Relaxed surfaces of VTe (P63/mmc)

Miller indices refer to the conventional cell with roughly a = 4.1 Å, c = 6.3 Å. A slab's termination, or an adsorbate's site, needn't be the most stable one. Unless it was free, the lattice is the bulk crystal's, which may come from another functional.

A (10-12) slab (12 Te and 12 V atoms), relaxed in r2SCAN+rVV10:
24
Lattice="4.1898 0 0 0 9.3724 0 0 0 26.8064" pbc="T T F"
Te 2.095 9.294 7.224
V 0 1.761 7.758
V 2.095 6.603 7.85
Te 2.095 3.754 7.879
Te 0 6.563 9.583
V 0 3.742 9.902
V 2.095 8.483 9.968
Te 0 0.944 10.381
Te 2.095 3.751 11.845
V 2.095 0.953 12.276
V 0 5.609 12.268
Te 2.095 7.499 12.623
Te 0 0.952 14.183
V 2.095 2.841 14.538
V 0 7.498 14.53
Te 0 4.7 14.961
Te 2.095 7.507 16.426
V 0 9.34 16.838
V 2.095 4.709 16.905
Te 2.095 1.888 17.224
Te 0 4.696 18.928
V 0 1.847 18.956
V 2.095 6.689 19.048
Te 0 8.529 19.582
